Relaxed structures from a DFT study of Zn on Ga's site in InGaZnO4 (P2/m)

They can include metastable forms and reference structures, such as a clean host or a free molecule. Learned potentials proposed many of the starting structures, and made any amorphous part.

A periodic cell (Ga23In24O96Zn25, net moment 1 μB), relaxed in HSE06:
168
Lattice="-6.6269 -7.6318 8.5523 -6.6422 7.5823 -8.6074 -3.3892 -9.5682 -8.6349" pbc="T T T"
O -9.961 -2.008 -15.075
Ga -8.354 -2.923 -14.746
O -13.348 -5.803 -12.824
O -6.694 -5.781 -12.782
O -8.373 -2.909 -12.804
O -9.997 -5.769 -12.699
O -11.636 -2.907 -12.691
O -10.014 -0.071 -12.658
O -8.317 2.785 -12.678
In -11.672 -4.832 -11.711
In -8.36 -4.82 -11.693
In -6.695 -1.955 -11.684
In -10.009 -1.971 -11.626
In -8.346 0.891 -11.618
O -11.694 -6.747 -10.713
O -6.725 -3.871 -10.681
O -8.368 -6.72 -10.569
O -10.009 -3.881 -10.556
O -8.338 -1.039 -10.637
Zn -11.649 -6.732 -8.729
Zn -6.704 -3.838 -8.696
Zn -8.337 -1.006 -8.659
Ga -6.736 -9.6 -8.623
Ga -14.892 -6.693 -8.643
Ga -8.383 -6.734 -8.625
Zn -5.127 -6.657 -8.631
Ga -10.019 -3.88 -8.612
Ga -5.03 -0.994 -8.601
Ga -6.677 1.852 -8.587
Zn -6.637 7.471 -8.606
O -13.339 -7.744 -8.483
O -6.791 -7.723 -8.449
O -8.407 -4.852 -8.415
O -10.058 -1.999 -8.409
O -6.716 3.733 -8.385
O -9.97 -7.664 -8.325
O -11.622 -4.8 -8.32
O -4.986 -4.723 -8.343
O -6.624 -1.914 -8.281
O -8.278 0.935 -8.286
O -15.027 -6.772 -6.648
O -13.384 -9.625 -6.5
O -6.739 -9.599 -6.47
O -8.398 -6.749 -6.464
O -5.023 -6.643 -6.464
O -10.042 -3.896 -6.459
O -9.955 -9.55 -6.362
O -11.609 -6.699 -6.363
O -3.409 -3.872 -6.443
O -11.688 -1.038 -6.449
O -5.046 -1.009 -6.424
O -6.695 1.84 -6.431
O -8.35 4.692 -6.428
O -13.254 -3.844 -6.343
O -6.616 -3.813 -6.336
O -8.263 -0.964 -6.335
O -9.913 1.888 -6.329
O -4.909 4.761 -6.303
Ga -8.34 -10.521 -6.167
Ga -9.996 -7.67 -6.164
Ga -11.643 -4.818 -6.16
Zn -11.674 -10.542 -6.101
Zn -5.027 -10.517 -6.067
Zn -13.344 -7.687 -6.111
Zn -6.68 -7.657 -6.065
Zn -8.329 -4.813 -6.073
Ga -5.01 -4.794 -6.136
Zn -9.981 -1.959 -6.061
Ga -6.645 -1.934 -6.137
Ga -8.296 0.92 -6.132
Zn -6.637 3.782 -6.05
Zn -3.389 -7.665 -5.992
Zn -3.344 -1.935 -6.041
Zn -4.987 0.925 -6.036
O -8.345 -10.52 -4.224
O -10.002 -7.672 -4.222
O -11.646 -4.825 -4.218
O -5.01 -4.815 -4.194
O -13.294 -1.956 -4.201
O -6.657 -1.943 -4.194
O -8.302 0.914 -4.194
O -9.997 -13.385 -4.095
O -11.647 -10.527 -4.114
O -13.315 -7.663 -4.125
O -6.645 -7.639 -4.081
O -8.303 -4.796 -4.086
O -9.954 -1.942 -4.079
O -3.312 -1.92 -4.054
O -11.604 0.913 -4.065
O -4.958 0.943 -4.051
In -11.666 -12.441 -3.095
In -8.348 -12.423 -3.109
In -10.001 -9.572 -3.114
In -6.679 -9.56 -3.097
In -11.656 -6.726 -3.112
In -8.331 -6.713 -3.093
In -13.301 -3.879 -3.118
In -9.978 -3.863 -3.088
In -6.659 -3.85 -3.082
In -3.346 -3.84 -3.073
In -11.624 -1.007 -3.064
In -8.303 -0.996 -3.081
In -4.991 -0.981 -3.069
In -9.948 1.863 -3.075
In -6.635 1.878 -3.069
In -5.016 -6.7 -3.02
In -1.674 -0.97 -3.025
In -3.32 1.889 -3.023
O -11.683 -14.367 -2.078
O -6.699 -11.479 -2.106
O -8.357 -8.628 -2.098
O -10.007 -5.782 -2.097
O -11.657 -2.937 -2.098
O -5.021 -2.9 -2.072
O -6.664 -0.042 -2.071
O -8.339 -14.326 -1.971
O -9.994 -11.467 -2
O -11.655 -8.625 -1.993
O -13.298 -5.776 -1.98
O -3.372 -5.721 -2.029
O -8.308 -2.901 -1.96
O -9.944 -0.042 -1.97
O -5.042 -8.617 -1.92
O -6.671 -5.747 -1.947
O -1.676 -2.89 -1.936
O -3.332 -0.024 -1.932
Ga -10.007 -11.462 -0.057
Zn -6.663 -11.437 -0.123
Zn -8.328 -8.606 -0.113
Zn -9.971 -5.769 -0.112
Zn -3.35 -5.733 -0.052
Zn -11.61 -2.936 -0.114
Zn -4.996 -2.887 -0.088
Zn -6.637 -0.031 -0.086
O -9.926 -15.247 0.036
Ga -5.031 -8.608 0.013
Ga -6.676 -5.755 -0.003
Ga -8.316 -2.908 -0.017
Ga -1.695 -2.895 0.008
Ga -9.945 -0.056 -0.027
O -8.379 -12.403 0.129
O -10.044 -9.586 0.159
O -11.691 -6.749 0.163
O -5.067 -6.725 0.201
O -6.706 -3.877 0.196
O -11.52 -1.006 0.24
O -8.342 -1.029 0.188
O -1.75 -1.021 0.185
O -6.633 -9.524 0.311
O -8.27 -6.679 0.295
O -9.906 -3.839 0.285
O -3.296 -3.798 0.328
O -4.941 -0.955 0.317
O -6.694 -5.766 2.163
O -8.338 -2.913 2.151
O -8.257 -8.567 2.264
O -9.896 -5.719 2.258
O -4.921 -2.837 2.286
Zn -8.336 -12.438 2.496
Ga -6.649 -9.544 2.459
Ga -8.29 -6.691 2.466
Ga -9.929 -3.84 2.458
Zn -6.634 -3.827 2.549
Ga -3.308 -3.808 2.475
Zn -4.989 -6.684 2.555
O -8.294 -6.692 4.413
In -6.631 -5.732 5.528
O -6.656 -7.642 6.556

A periodic cell (Ga23In24O96Zn25, charge +1, net moment 2 μB), relaxed in HSE06:
168
Lattice="-6.6269 -7.6318 8.5523 -6.6422 7.5823 -8.6074 -3.3892 -9.5682 -8.6349" pbc="T T T"
O -9.953 -1.969 -14.891
Ga -8.35 -2.92 -14.738
O -13.319 -5.786 -12.834
O -6.717 -5.786 -12.791
O -8.329 -2.923 -12.799
O -9.988 -0.058 -12.822
O -10.016 -5.783 -12.669
O -11.669 -2.931 -12.674
O -8.311 2.813 -12.645
In -11.681 -4.839 -11.676
In -8.36 -4.829 -11.678
In -10.006 -1.967 -11.713
In -6.69 -1.965 -11.642
In -8.348 0.89 -11.649
O -11.73 -6.771 -10.668
O -6.712 -3.885 -10.667
O -8.373 -1.029 -10.672
O -8.366 -6.73 -10.557
O -10.008 -3.869 -10.568
Zn -11.59 -6.709 -8.708
Zn -5.056 -6.725 -8.692
Zn -6.712 -3.853 -8.681
Zn -13.252 -3.822 -8.711
Zn -8.343 -1 -8.685
Ga -6.718 -9.592 -8.617
Ga -8.358 -6.734 -8.615
Ga -10.001 -3.864 -8.626
Ga -5.058 -0.971 -8.593
Ga -6.689 1.856 -8.585
O -13.291 -7.833 -8.482
O -6.764 -7.712 -8.414
O -8.41 -4.852 -8.412
O -10.053 -1.992 -8.412
O -6.72 3.731 -8.397
O -9.946 -7.673 -8.314
O -11.599 -4.791 -8.33
O -5.009 -4.777 -8.293
O -6.638 -1.917 -8.298
O -8.284 0.931 -8.29
O -13.377 -9.577 -6.541
O -6.737 -9.599 -6.456
O -14.988 -6.748 -6.516
O -8.394 -6.741 -6.457
O -10.042 -3.892 -6.454
O -3.357 -3.889 -6.493
O -11.687 -1.046 -6.454
O -9.953 -9.554 -6.36
O -11.619 -6.702 -6.404
O -13.265 -3.851 -6.411
O -5.054 -1.011 -6.427
O -6.7 1.844 -6.428
O -8.338 4.694 -6.438
O -4.977 -6.651 -6.296
O -6.606 -3.808 -6.334
O -8.262 -0.96 -6.327
O -9.908 1.891 -6.32
O -4.92 4.766 -6.294
Ga -8.335 -10.524 -6.168
Ga -9.986 -7.673 -6.161
Ga -3.357 -7.648 -6.185
Ga -11.637 -4.812 -6.154
Zn -11.665 -10.546 -6.103
Zn -5.036 -10.522 -6.062
Zn -6.683 -7.661 -6.07
Zn -8.327 -4.805 -6.067
Ga -4.999 -4.788 -6.134
Zn -9.979 -1.952 -6.068
Ga -6.652 -1.93 -6.123
Ga -8.297 0.92 -6.131
Zn -13.321 -7.667 -6.031
Zn -3.343 -1.925 -6.044
Zn -4.995 0.926 -6.029
Zn -6.641 3.777 -6.024
O -8.349 -10.526 -4.218
O -10.012 -7.664 -4.225
O -11.66 -4.825 -4.225
O -4.99 -4.768 -4.197
O -13.301 -1.985 -4.225
O -6.657 -1.939 -4.184
O -8.303 0.916 -4.182
O -10.007 -13.379 -4.124
O -11.652 -10.524 -4.118
O -13.292 -7.673 -4.094
O -6.663 -7.649 -4.082
O -8.3 -4.791 -4.084
O -9.949 -1.936 -4.079
O -3.317 -1.926 -4.064
O -11.602 0.9 -4.097
O -4.967 0.938 -4.046
In -8.353 -12.437 -3.154
In -11.679 -12.453 -3.132
In -10.004 -9.57 -3.123
In -6.688 -9.56 -3.08
In -11.648 -6.719 -3.082
In -8.329 -6.707 -3.089
In -5.007 -6.697 -3.108
In -13.296 -3.871 -3.076
In -9.975 -3.859 -3.093
In -6.656 -3.845 -3.074
In -11.634 -1.011 -3.106
In -8.303 -0.996 -3.079
In -4.99 -0.98 -3.059
In -9.962 1.865 -3.123
In -3.346 -3.827 -3.034
In -1.677 -0.969 -3.048
In -6.639 1.869 -3.046
In -3.321 1.883 -3.038
O -11.688 -14.364 -2.122
O -6.739 -11.497 -2.064
O -8.369 -8.631 -2.097
O -10.004 -5.773 -2.094
O -3.378 -5.753 -2.065
O -11.647 -2.923 -2.094
O -5.022 -2.89 -2.056
O -6.671 -0.045 -2.057
O -8.333 -14.325 -2.045
O -10.004 -11.481 -1.987
O -11.654 -8.628 -1.986
O -5.008 -8.6 -1.969
O -13.305 -5.778 -1.98
O -6.652 -5.751 -1.966
O -8.311 -2.903 -1.958
O -9.961 -0.039 -1.951
O -1.679 -2.871 -1.925
O -3.324 -0.022 -1.927
Zn -8.446 -14.394 -0.087
Ga -10.122 -11.403 -0.078
Zn -8.334 -8.598 -0.113
Zn -9.978 -5.762 -0.104
Zn -3.343 -5.734 -0.081
Zn -11.633 -2.937 -0.107
Zn -4.988 -2.882 -0.074
Zn -6.627 -0.039 -0.078
Ga -5.011 -8.594 -0.029
Ga -6.666 -5.763 -0.023
Ga -8.309 -2.94 -0.02
Ga -1.687 -2.878 0.022
Ga -9.953 -0.187 -0.045
O -8.433 -12.323 0.115
O -10.073 -9.559 0.164
O -11.702 -6.736 0.159
O -5.053 -6.724 0.198
O -6.698 -3.886 0.196
O -8.33 -1.066 0.197
O -1.728 -1.005 0.219
O -10.074 -15.339 0.342
O -6.617 -9.496 0.277
O -8.27 -6.671 0.278
O -9.92 -3.829 0.289
O -3.285 -3.803 0.318
O -11.58 -1.001 0.293
O -4.926 -0.949 0.325
O -6.694 -5.773 2.148
O -8.257 -8.572 2.234
O -9.904 -5.723 2.244
O -8.347 -2.915 2.158
O -4.912 -2.84 2.283
Ga -6.646 -9.536 2.446
Ga -8.291 -6.689 2.449
Zn -4.986 -6.688 2.523
Ga -9.94 -3.844 2.454
Zn -6.634 -3.835 2.524
Ga -3.296 -3.809 2.462
Zn -8.306 -12.427 2.579
O -8.3 -6.7 4.391
In -6.63 -5.734 5.507
O -6.652 -7.656 6.507
Zn -6.649 -7.654 8.491

A periodic cell (Ga23In24O96Zn25, net moment 1 μB), relaxed in HSE06:
168
Lattice="-6.6269 -7.6318 8.5523 -6.6422 7.5823 -8.6074 -3.3892 -9.5682 -8.6349" pbc="T T T"
O -9.954 -1.971 -14.885
Ga -8.349 -2.933 -14.726
O -13.322 -5.791 -12.842
O -6.715 -5.782 -12.795
O -8.362 -2.945 -12.778
O -10.013 -0.07 -12.811
O -10.002 -5.776 -12.684
O -11.673 -2.935 -12.673
O -8.312 2.834 -12.635
In -11.678 -4.846 -11.684
In -8.362 -4.831 -11.668
In -10.011 -1.973 -11.7
In -6.693 -1.96 -11.694
In -8.342 0.883 -11.694
O -11.704 -6.758 -10.701
O -6.712 -3.875 -10.672
O -8.366 -1.026 -10.684
O -8.362 -6.732 -10.56
O -10.018 -3.875 -10.558
Zn -14.996 -6.886 -8.683
Zn -11.67 -6.763 -8.716
Zn -5.041 -6.729 -8.688
Zn -6.712 -3.851 -8.69
Zn -13.247 -3.841 -8.708
Zn -8.342 -1.003 -8.702
Ga -6.718 -9.588 -8.62
Ga -8.368 -6.738 -8.616
Ga -10.012 -3.88 -8.619
Ga -5.06 -0.973 -8.613
Ga -6.687 1.857 -8.604
O -13.285 -7.808 -8.372
O -6.764 -7.711 -8.419
O -8.407 -4.854 -8.415
O -10.053 -1.997 -8.418
O -6.717 3.733 -8.408
O -9.958 -7.664 -8.312
O -11.603 -4.817 -8.319
O -5.013 -4.778 -8.292
O -6.637 -1.916 -8.296
O -8.279 0.928 -8.297
O -6.737 -9.6 -6.453
O -8.386 -6.741 -6.456
O -10.038 -3.888 -6.461
O -3.368 -3.879 -6.491
O -11.686 -1.045 -6.461
O -13.375 -9.667 -6.435
O -9.949 -9.555 -6.354
O -15.033 -6.721 -6.448
O -13.265 -3.85 -6.403
O -5.056 -1.011 -6.423
O -6.703 1.843 -6.433
O -8.34 4.694 -6.445
O -11.583 -6.688 -6.333
O -4.988 -6.651 -6.296
O -6.609 -3.806 -6.33
O -8.263 -0.961 -6.333
O -9.908 1.89 -6.339
O -4.926 4.754 -6.312
Ga -8.336 -10.522 -6.163
Zn -13.325 -7.697 -6.163
Ga -9.983 -7.669 -6.163
Ga -3.361 -7.644 -6.184
Ga -11.632 -4.819 -6.157
Zn -11.663 -10.556 -6.092
Zn -5.032 -10.52 -6.061
Zn -6.684 -7.662 -6.065
Zn -8.328 -4.807 -6.067
Ga -5.002 -4.788 -6.133
Zn -9.977 -1.953 -6.066
Ga -6.654 -1.928 -6.125
Ga -8.299 0.919 -6.131
Zn -3.348 -1.922 -6.041
Zn -4.997 0.927 -6.039
Zn -6.641 3.774 -6.032
O -8.346 -10.532 -4.213
O -9.988 -7.678 -4.216
O -11.657 -4.802 -4.219
O -4.992 -4.767 -4.194
O -13.297 -1.977 -4.222
O -6.66 -1.937 -4.184
O -8.306 0.913 -4.189
O -10.016 -13.374 -4.132
O -11.628 -10.537 -4.101
O -13.295 -7.675 -4.14
O -6.664 -7.653 -4.075
O -8.301 -4.793 -4.083
O -9.949 -1.944 -4.082
O -3.317 -1.922 -4.061
O -11.598 0.9 -4.098
O -4.965 0.941 -4.053
In -11.677 -12.454 -3.121
In -8.352 -12.446 -3.15
In -9.999 -9.575 -3.106
In -6.688 -9.567 -3.074
In -11.656 -6.725 -3.134
In -8.331 -6.711 -3.086
In -5.008 -6.7 -3.1
In -13.292 -3.866 -3.067
In -9.978 -3.858 -3.086
In -6.66 -3.842 -3.075
In -11.623 -1.004 -3.089
In -8.311 -0.991 -3.068
In -4.992 -0.976 -3.061
In -9.959 1.862 -3.081
In -6.641 1.874 -3.058
In -3.346 -3.825 -3.027
In -1.673 -0.965 -3.047
In -3.321 1.886 -3.043
O -11.691 -14.365 -2.122
O -8.349 -14.322 -2.063
O -6.736 -11.501 -2.063
O -8.362 -8.635 -2.085
O -10.015 -5.78 -2.103
O -3.37 -5.758 -2.071
O -11.647 -2.917 -2.084
O -5.023 -2.888 -2.056
O -6.666 -0.042 -2.061
O -9.993 -11.488 -1.971
O -11.661 -8.624 -1.998
O -5.015 -8.605 -1.961
O -13.302 -5.784 -1.994
O -6.655 -5.749 -1.965
O -8.31 -2.903 -1.957
O -9.959 -0.049 -1.962
O -1.679 -2.862 -1.922
O -3.324 -0.019 -1.932
Ga -10.111 -11.417 -0.059
Zn -8.333 -8.603 -0.103
Zn -9.982 -5.759 -0.117
Zn -3.339 -5.737 -0.086
Zn -11.623 -2.902 -0.094
Zn -4.991 -2.877 -0.071
Zn -6.638 -0.029 -0.075
Ga -5.013 -8.598 -0.022
Ga -6.668 -5.757 -0.021
Ga -8.318 -2.914 -0.014
Ga -1.685 -2.874 0.024
Ga -9.946 -0.07 -0.013
O -8.423 -12.35 0.11
O -10.077 -9.563 0.159
O -11.703 -6.739 0.162
O -5.055 -6.724 0.191
O -6.703 -3.879 0.191
O -8.34 -1.042 0.192
O -1.727 -0.999 0.218
O -10.057 -15.332 0.343
O -6.618 -9.508 0.281
O -8.272 -6.67 0.276
O -9.919 -3.83 0.281
O -3.286 -3.801 0.309
O -11.561 -0.968 0.292
O -4.928 -0.942 0.319
O -6.692 -5.774 2.141
O -8.343 -2.924 2.146
O -8.257 -8.572 2.233
O -9.904 -5.723 2.243
O -4.912 -2.838 2.274
Ga -8.291 -6.687 2.446
Ga -9.941 -3.842 2.449
Ga -6.644 -9.54 2.451
Zn -4.982 -6.687 2.53
Zn -6.634 -3.835 2.522
Ga -3.297 -3.81 2.465
Zn -8.312 -12.418 2.587
O -8.298 -6.696 4.387
In -6.623 -5.729 5.51
O -6.655 -7.651 6.509
Zn -6.635 -7.647 8.5

A periodic cell (Ga23In24O96Zn25, charge +1, net moment 2 μB), relaxed in HSE06:
168
Lattice="-6.6269 -7.6318 8.5523 -6.6422 7.5823 -8.6074 -3.3892 -9.5682 -8.6349" pbc="T T T"
O -9.959 -2.038 -15.066
Ga -8.344 -2.945 -14.739
O -13.351 -5.805 -12.822
O -6.701 -5.776 -12.795
O -8.367 -2.917 -12.795
O -9.991 -5.774 -12.688
O -11.636 -2.912 -12.687
O -10.025 -0.068 -12.675
O -8.323 2.792 -12.681
In -11.673 -4.84 -11.706
In -8.355 -4.825 -11.678
In -6.695 -1.955 -11.68
In -10.009 -1.98 -11.622
In -8.341 0.897 -11.62
O -11.697 -6.752 -10.708
O -6.702 -3.883 -10.666
O -8.342 -6.734 -10.559
O -10.006 -3.887 -10.552
O -8.345 -1.034 -10.648
Zn -5.127 -6.685 -8.763
Ga -14.907 -6.698 -8.657
Zn -11.653 -6.735 -8.726
Zn -6.701 -3.848 -8.687
Zn -8.336 -1.006 -8.665
Ga -8.379 -6.731 -8.626
Ga -10.021 -3.878 -8.608
Ga -5.032 -0.992 -8.612
Ga -6.677 1.853 -8.595
Ga -8.333 4.684 -8.595
Zn -6.634 7.477 -8.602
O -13.354 -7.744 -8.473
O -6.748 -7.707 -8.375
O -8.402 -4.852 -8.411
O -10.059 -1.996 -8.421
O -6.715 3.731 -8.392
O -9.963 -7.664 -8.328
O -11.623 -4.801 -8.318
O -6.62 -1.922 -8.297
O -8.276 0.934 -8.296
O -4.98 -4.819 -8.243
O -15.03 -6.762 -6.644
O -13.389 -9.629 -6.499
O -6.743 -9.623 -6.463
O -8.413 -6.741 -6.465
O -10.044 -3.889 -6.467
O -11.69 -1.037 -6.461
O -9.955 -9.552 -6.369
O -11.614 -6.699 -6.371
O -3.396 -3.836 -6.447
O -5.045 -1.009 -6.436
O -6.697 1.84 -6.437
O -8.349 4.679 -6.427
O -5.017 -6.617 -6.336
O -13.255 -3.837 -6.347
O -6.629 -3.787 -6.347
O -8.268 -0.956 -6.344
O -9.916 1.887 -6.337
O -4.912 4.751 -6.308
Ga -8.353 -10.536 -6.165
Ga -10.009 -7.674 -6.168
Ga -11.645 -4.815 -6.168
Zn -11.676 -10.542 -6.114
Zn -5.028 -10.54 -6.06
Zn -13.333 -7.695 -6.119
Zn -6.764 -7.708 -6.073
Zn -8.341 -4.803 -6.074
Ga -5.009 -4.677 -6.101
Zn -9.984 -1.953 -6.063
Ga -6.654 -1.906 -6.134
Ga -8.298 0.926 -6.135
Zn -4.991 0.927 -6.051
Zn -3.298 -7.733 -5.985
Zn -3.336 -1.898 -6.027
Zn -6.636 3.774 -6.042
O -8.354 -10.525 -4.219
O -9.999 -7.673 -4.228
O -11.647 -4.822 -4.228
O -5.009 -4.812 -4.199
O -13.295 -1.946 -4.2
O -6.656 -1.941 -4.194
O -8.302 0.916 -4.197
O -9.992 -13.384 -4.108
O -11.647 -10.516 -4.124
O -13.322 -7.662 -4.135
O -6.622 -7.628 -4.117
O -8.297 -4.792 -4.094
O -9.954 -1.939 -4.083
O -11.599 0.907 -4.073
O -4.969 0.936 -4.062
O -3.312 -1.911 -4.043
In -11.67 -12.434 -3.15
In -8.352 -12.427 -3.104
In -10.003 -9.573 -3.107
In -6.677 -9.568 -3.103
In -11.657 -6.722 -3.124
In -8.334 -6.707 -3.107
In -13.298 -3.874 -3.122
In -9.98 -3.859 -3.097
In -6.668 -3.842 -3.068
In -3.335 -3.83 -3.055
In -11.622 -1.005 -3.061
In -8.306 -0.992 -3.084
In -4.994 -0.979 -3.061
In -9.947 1.861 -3.079
In -6.637 1.875 -3.065
In -3.327 1.883 -3.079
In -5.013 -6.701 -2.993
In -1.671 -0.962 -3.016
O -11.691 -14.364 -2.128
O -6.705 -11.484 -2.105
O -8.344 -8.62 -2.115
O -10.007 -5.779 -2.11
O -11.657 -2.934 -2.102
O -5.021 -2.904 -2.073
O -6.665 -0.043 -2.07
O -8.353 -14.334 -1.971
O -10.024 -11.489 -1.983
O -11.656 -8.62 -2.004
O -13.297 -5.773 -1.989
O -6.675 -5.751 -1.958
O -3.37 -5.721 -2.035
O -8.314 -2.898 -1.962
O -9.945 -0.039 -1.97
O -5.046 -8.619 -1.931
O -1.671 -2.882 -1.935
O -3.328 0.001 -1.926
Zn -6.662 -11.438 -0.123
Zn -8.329 -8.61 -0.121
Zn -9.974 -5.769 -0.127
Zn -11.613 -2.938 -0.118
Zn -4.995 -2.887 -0.085
Zn -6.639 -0.033 -0.088
Ga -10.004 -11.475 -0.048
Ga -5.034 -8.609 0.011
Ga -6.678 -5.757 -0.007
Zn -3.347 -5.734 -0.05
Ga -8.318 -2.908 -0.021
Ga -9.95 -0.059 -0.031
Ga -3.338 -0.04 0.009
O -9.972 -15.218 0.115
O -8.383 -12.411 0.137
O -10.051 -9.599 0.134
O -11.691 -6.749 0.156
O -5.067 -6.726 0.181
O -6.708 -3.878 0.185
O -11.524 -1.006 0.239
O -8.345 -1.029 0.19
O -1.745 -1.021 0.191
O -6.636 -9.525 0.301
O -8.274 -6.681 0.287
O -9.907 -3.842 0.286
O -3.294 -3.797 0.321
O -4.937 -0.95 0.31
O -6.69 -5.769 2.153
O -8.337 -2.914 2.151
O -8.254 -8.565 2.251
O -9.896 -5.723 2.263
O -4.922 -2.842 2.276
Ga -8.288 -6.69 2.448
Ga -9.93 -3.845 2.438
Zn -8.329 -12.423 2.499
Ga -6.648 -9.539 2.459
Zn -4.986 -6.687 2.547
Zn -6.634 -3.832 2.533
Ga -3.31 -3.813 2.475
O -8.288 -6.697 4.401
In -6.623 -5.735 5.497
O -6.656 -7.619 6.568

A periodic cell (Ga23In24O96Zn25, charge -1), relaxed in HSE06:
168
Lattice="-6.6269 -7.6318 8.5523 -6.6422 7.5823 -8.6074 -3.3892 -9.5682 -8.6349" pbc="T T T"
Zn -10.024 -1.991 -17.229
O -9.958 -2.05 -15.023
Ga -8.352 -2.93 -14.75
O -13.339 -5.796 -12.831
O -6.706 -5.776 -12.796
O -8.357 -2.923 -12.799
O -10 -5.767 -12.703
O -11.65 -2.917 -12.691
O -10.012 -0.07 -12.708
O -8.316 2.806 -12.667
In -11.675 -4.832 -11.705
In -8.36 -4.821 -11.69
In -10.008 -1.963 -11.678
In -6.693 -1.96 -11.678
In -8.354 0.886 -11.664
O -11.69 -6.747 -10.712
O -6.724 -3.872 -10.677
O -8.348 -1.035 -10.653
O -8.373 -6.721 -10.573
O -10.01 -3.872 -10.564
Zn -11.677 -6.745 -8.722
Zn -6.696 -3.852 -8.693
Zn -8.34 -1.006 -8.679
Ga -6.729 -9.592 -8.626
Ga -14.996 -6.756 -8.603
Ga -8.374 -6.738 -8.627
Zn -5.037 -6.705 -8.62
Ga -10.022 -3.883 -8.624
Ga -5.031 -0.998 -8.6
Ga -6.682 1.853 -8.598
O -13.365 -7.755 -8.494
O -6.781 -7.719 -8.45
O -8.41 -4.853 -8.421
O -10.059 -2 -8.406
O -6.717 3.733 -8.395
O -9.971 -7.663 -8.332
O -11.621 -4.806 -8.324
O -4.986 -4.734 -8.335
O -6.629 -1.914 -8.288
O -8.281 0.933 -8.287
O -14.949 -6.731 -6.58
O -13.378 -9.634 -6.493
O -6.742 -9.6 -6.463
O -8.4 -6.749 -6.465
O -10.042 -3.898 -6.46
O -11.689 -1.031 -6.453
O -9.954 -9.553 -6.361
O -11.597 -6.702 -6.366
O -5.057 -6.62 -6.41
O -3.411 -3.866 -6.431
O -13.246 -3.839 -6.358
O -5.05 -1.007 -6.428
O -6.698 1.843 -6.435
O -8.352 4.689 -6.44
O -6.625 -3.803 -6.337
O -8.266 -0.96 -6.334
O -9.918 1.889 -6.334
O -4.908 4.752 -6.316
Ga -8.339 -10.523 -6.164
Ga -9.992 -7.672 -6.165
Ga -11.643 -4.823 -6.167
Zn -11.675 -10.546 -6.102
Zn -5.024 -10.517 -6.073
Zn -13.331 -7.69 -6.106
Zn -6.679 -7.656 -6.07
Zn -3.364 -7.651 -6.124
Zn -8.329 -4.814 -6.077
Ga -5.016 -4.789 -6.138
Zn -9.984 -1.959 -6.073
Ga -6.65 -1.929 -6.139
Ga -8.3 0.924 -6.136
Zn -6.638 3.786 -6.053
Zn -3.344 -1.935 -6.043
Zn -4.989 0.929 -6.042
O -8.346 -10.53 -4.222
O -9.999 -7.676 -4.22
O -11.647 -4.829 -4.223
O -5.014 -4.79 -4.186
O -13.293 -1.969 -4.215
O -6.658 -1.938 -4.194
O -8.305 0.919 -4.197
O -9.995 -13.395 -4.086
O -11.645 -10.531 -4.116
O -13.295 -7.675 -4.114
O -6.66 -7.649 -4.078
O -8.303 -4.798 -4.087
O -9.955 -1.945 -4.089
O -3.313 -1.913 -4.056
O -11.611 0.919 -4.06
O -4.961 0.947 -4.058
In -11.669 -12.446 -3.099
In -8.347 -12.433 -3.092
In -10 -9.579 -3.114
In -6.681 -9.565 -3.091
In -11.654 -6.729 -3.108
In -8.329 -6.715 -3.088
In -5.007 -6.703 -3.067
In -13.301 -3.878 -3.112
In -9.979 -3.864 -3.097
In -6.659 -3.848 -3.077
In -3.346 -3.834 -3.067
In -11.628 -1.007 -3.074
In -8.307 -0.993 -3.088
In -4.99 -0.976 -3.068
In -9.955 1.868 -3.065
In -6.637 1.881 -3.07
In -1.671 -0.967 -3.031
In -3.318 1.892 -3.03
O -11.717 -14.349 -2.097
O -6.7 -11.478 -2.096
O -8.361 -8.633 -2.093
O -10.007 -5.782 -2.098
O -11.652 -2.942 -2.103
O -5.021 -2.89 -2.067
O -6.666 -0.04 -2.075
O -8.314 -14.315 -1.984
O -10.001 -11.464 -2.001
O -11.649 -8.629 -1.988
O -13.302 -5.781 -1.986
O -6.664 -5.752 -1.957
O -3.373 -5.729 -2.045
O -8.311 -2.9 -1.966
O -9.94 -0.052 -1.979
O -5.034 -8.614 -1.936
O -1.679 -2.884 -1.935
O -3.337 -0.022 -1.938
Ga -10.01 -11.474 -0.055
Zn -6.686 -11.465 -0.109
Zn -8.328 -8.611 -0.108
Zn -9.97 -5.767 -0.111
Zn -3.35 -5.733 -0.069
Zn -11.616 -2.919 -0.116
Zn -4.995 -2.883 -0.082
Zn -6.637 -0.028 -0.088
Ga -5.031 -8.609 -0.006
Ga -6.673 -5.757 -0.011
Ga -8.314 -2.908 -0.02
Ga -1.692 -2.876 0.01
Ga -9.954 -0.055 -0.031
O -9.953 -15.261 0.104
O -8.403 -12.426 0.121
O -10.046 -9.592 0.165
O -11.694 -6.748 0.16
O -5.064 -6.728 0.194
O -6.706 -3.878 0.18
O -11.529 -0.997 0.237
O -8.343 -1.029 0.184
O -1.744 -1.005 0.185
O -6.629 -9.531 0.301
O -8.269 -6.68 0.281
O -9.907 -3.836 0.278
O -3.292 -3.797 0.318
O -4.939 -0.949 0.314
O -6.694 -5.765 2.146
O -8.332 -2.919 2.147
O -9.893 -5.722 2.249
O -8.254 -8.564 2.256
O -4.923 -2.84 2.275
Zn -8.329 -12.431 2.501
Ga -6.644 -9.544 2.452
Ga -8.284 -6.688 2.478
Ga -9.929 -3.841 2.452
Ga -3.307 -3.808 2.474
Zn -4.994 -6.68 2.568
Zn -6.633 -3.835 2.569
O -8.289 -6.688 4.414
In -6.624 -5.728 5.619
O -6.656 -7.679 6.535
